Relaxed structures: P63/mmc Mg(0001) on P-6m2 WN(0001)

7 cells of Mg(0001) on 9 of WN(0001), with [41-50] along [11-20]; the film is strained by +2.7% and +2.7% in the plane and −1.2% along its normal. The learned potential PET-MAD placed the film on the substrate, for up to three pairs of terminations. DFT then relaxed up to 6 Å on each side of the interface, with the rest of the substrate held and the rest of the film rigid, and the same atoms of each slab alone.

The interface (Mg35N36W36), relaxed in r2SCAN+rVV10:
107
Lattice="8.5346 0 0 -4.2673 7.3912 0 0 0 35.84" pbc="T T F"
W 0.006 0.006 7.125
W 2.851 0.006 7.125
W 5.696 0.006 7.125
W -1.416 2.47 7.125
W 1.429 2.47 7.125
W 4.274 2.47 7.125
W -2.838 4.934 7.125
W 0.007 4.934 7.125
W 2.851 4.934 7.125
N 0.008 1.647 8.552
N 2.853 1.647 8.552
N 5.698 1.647 8.552
N -1.415 4.111 8.552
N 1.43 4.111 8.552
N 4.275 4.111 8.552
N -2.837 6.575 8.552
N 0.008 6.575 8.552
N 2.853 6.575 8.552
W 0.009 0.005 9.928
W 2.854 0.005 9.928
W 5.699 0.005 9.928
W -1.414 2.469 9.928
W 1.431 2.469 9.928
W 4.276 2.469 9.928
W -2.836 4.932 9.928
W 0.009 4.932 9.928
W 2.854 4.932 9.928
N 0.003 1.644 11.376
N 2.848 1.644 11.376
N 5.693 1.644 11.376
N -1.419 4.108 11.376
N 1.426 4.108 11.376
N 4.271 4.108 11.376
N -2.841 6.572 11.376
N 0.003 6.572 11.376
N 2.848 6.572 11.376
W -1.422 2.468 12.792
W 1.429 2.468 12.792
W 4.271 2.472 12.803
W 0.006 4.933 12.793
W 2.856 4.924 12.806
W 5.687 4.928 12.803
W -4.264 7.39 12.791
W -1.414 7.39 12.791
W 1.424 7.39 12.794
N 0.011 1.641 14.222
N 2.863 1.637 14.236
N 5.693 1.641 14.235
N -1.412 4.115 14.234
N 1.44 4.11 14.237
N -2.833 6.562 14.236
N 0.012 6.567 14.232
N 2.849 6.56 14.236
N 4.279 4.103 14.262
W 0.005 0.004 15.649
W -1.405 2.462 15.647
W 1.43 2.455 15.649
W 5.696 0.001 15.659
W 4.28 2.454 15.68
W -2.83 4.93 15.68
W 0.016 4.926 15.659
W 2.848 4.926 15.683
W -1.414 7.384 15.658
N 0.011 1.639 16.859
N 2.847 1.615 16.924
N 5.717 1.644 16.93
N -1.385 4.105 16.923
N 1.431 4.087 16.933
N -2.844 6.577 16.93
N 2.841 6.586 16.926
N 4.281 4.102 17.004
N 0.012 6.566 16.969
Mg 2.775 3.142 18.339
Mg 5.865 3.278 18.341
Mg 4.201 5.89 18.342
Mg 2.694 0.023 18.459
Mg 5.792 0.122 18.456
Mg 0.069 4.78 18.457
Mg 0.01 1.643 18.867
Mg 4.82 2.29 21.003
Mg 2.413 4.517 20.994
Mg -2.994 5.49 21.01
Mg 7.332 0.171 21.109
Mg 1.862 1.327 21.119
Mg -0.682 3.403 21.111
Mg -0.005 6.568 21.067
Mg 5.494 0.601 23.584
Mg 0.008 1.657 23.584
Mg 3.056 2.713 23.584
Mg 6.104 3.768 23.584
Mg 0.617 4.824 23.584
Mg 3.665 5.88 23.584
Mg -1.821 6.936 23.584
Mg 7.328 0.247 26.167
Mg 1.842 1.303 26.167
Mg 4.89 2.359 26.167
Mg -0.597 3.415 26.167
Mg 2.451 4.471 26.167
Mg -3.035 5.527 26.167
Mg 0.013 6.582 26.167
Mg 5.496 0.601 28.751
Mg 0.009 1.657 28.751
Mg 3.058 2.713 28.751
Mg 6.106 3.769 28.751
Mg 0.619 4.825 28.751
Mg 3.667 5.881 28.751
Mg -1.819 6.937 28.751

The strained slab of P63/mmc Mg(0001) alone (Mg35), relaxed in r2SCAN+rVV10:
35
Lattice="8.5346 0 0 -4.2673 7.3912 0 0 0 24" pbc="T T F"
Mg 5.485 0.588 6.814
Mg -0.002 1.643 6.814
Mg 3.046 2.7 6.814
Mg 6.094 3.755 6.814
Mg 0.608 4.811 6.814
Mg 3.656 5.867 6.814
Mg -1.831 6.923 6.814
Mg 7.298 0.234 9.436
Mg 1.812 1.29 9.436
Mg 4.86 2.346 9.436
Mg -0.627 3.402 9.436
Mg 2.421 4.457 9.435
Mg -3.066 5.513 9.436
Mg -0.017 6.569 9.435
Mg 5.478 0.587 11.986
Mg -0.008 1.643 11.986
Mg 3.04 2.699 11.986
Mg 6.088 3.755 11.986
Mg 0.601 4.811 11.986
Mg 3.649 5.867 11.986
Mg -1.837 6.923 11.986
Mg 7.312 0.234 14.569
Mg 1.826 1.289 14.569
Mg 4.874 2.345 14.569
Mg -0.613 3.401 14.569
Mg 2.435 4.457 14.569
Mg -3.051 5.513 14.569
Mg -0.003 6.569 14.569
Mg 5.48 0.588 17.153
Mg -0.007 1.644 17.153
Mg 3.041 2.7 17.153
Mg 6.089 3.755 17.153
Mg 0.603 4.811 17.153
Mg 3.651 5.867 17.153
Mg -1.836 6.923 17.153

The interface (Mg35N36W36), relaxed in r2SCAN+rVV10:
107
Lattice="8.5346 0 0 -4.2673 7.3912 0 0 0 35.84" pbc="T T F"
N 0.006 1.647 6.697
N 2.851 1.647 6.697
N 5.696 1.647 6.697
N -1.416 4.111 6.697
N 1.429 4.111 6.697
N 4.274 4.111 6.697
N -2.838 6.575 6.697
N 0.006 6.575 6.697
N 2.851 6.575 6.697
W 0.005 0.004 7.826
W 2.85 0.004 7.826
W 5.695 0.004 7.826
W -1.417 2.468 7.826
W 1.428 2.468 7.826
W 4.273 2.468 7.826
W -2.84 4.932 7.826
W 0.005 4.932 7.826
W 2.85 4.932 7.826
N 0.003 1.645 9.364
N 2.847 1.645 9.364
N 5.692 1.645 9.364
N -1.42 4.109 9.364
N 1.425 4.109 9.364
N 4.27 4.109 9.364
N -2.842 6.572 9.364
N 0.002 6.572 9.364
N 2.847 6.572 9.364
W 0.001 0.002 10.734
W 2.846 0.002 10.734
W 5.691 0.002 10.734
W -1.421 2.466 10.734
W 1.424 2.466 10.734
W 4.269 2.466 10.734
W -2.844 4.93 10.734
W 0.001 4.93 10.734
W 2.846 4.93 10.734
N -0.008 1.65 12.171
N 2.841 1.656 12.17
N 5.681 1.655 12.177
N -1.434 4.105 12.172
N 1.409 4.113 12.173
N 4.253 4.112 12.169
N -2.85 6.577 12.169
N -0.009 6.578 12.168
N 2.834 6.579 12.176
W 2.822 0.009 13.608
W 5.663 0.001 13.611
W -1.419 2.467 13.614
W 1.419 2.475 13.614
W 4.253 2.488 13.615
W -2.853 4.948 13.611
W -0.025 4.936 13.611
W 2.82 4.951 13.611
W 4.266 7.39 13.609
N 0.02 1.62 14.998
N 5.658 1.646 14.996
N 2.83 1.677 15.011
N -1.439 4.1 15.002
N 1.396 4.126 14.997
N 4.255 4.192 14.998
N -2.866 6.584 15.03
N -0.07 6.566 15.001
N 2.798 6.594 15.01
W 5.567 0.024 16.43
W 7.116 2.386 16.403
W 4.293 2.559 16.392
W 2.791 0.071 16.49
W 1.432 2.477 16.471
W -2.806 4.937 16.489
W -0.043 4.905 16.477
W 2.818 4.984 16.468
W 4.213 7.36 16.488
Mg 6.667 0.045 18.916
Mg 0.962 0.994 18.904
Mg 3.855 1.633 18.909
Mg -1.841 3.316 18.912
Mg 1.424 4.131 18.863
Mg 4.367 5.233 18.91
Mg -0.992 6.118 18.906
Mg 2.644 0.547 21.534
Mg 5.704 1.639 21.492
Mg 0.18 2.707 21.462
Mg 3.249 3.708 21.463
Mg -2.246 4.827 21.534
Mg 0.852 5.877 21.46
Mg 3.897 6.916 21.536
Mg 0.83 0.941 24.048
Mg 3.878 1.996 24.048
Mg -1.609 3.052 24.048
Mg 1.439 4.108 24.048
Mg 4.487 5.164 24.048
Mg -0.999 6.22 24.048
Mg 2.049 7.276 24.048
Mg 2.663 0.587 26.631
Mg 5.712 1.643 26.631
Mg 0.225 2.699 26.631
Mg 3.273 3.755 26.631
Mg -2.213 4.81 26.631
Mg 0.835 5.866 26.631
Mg 3.883 6.922 26.631
Mg 0.831 0.941 29.215
Mg 3.879 1.997 29.215
Mg -1.607 3.053 29.215
Mg 1.441 4.109 29.215
Mg 4.489 5.165 29.215
Mg -0.998 6.22 29.215
Mg 2.05 7.276 29.215
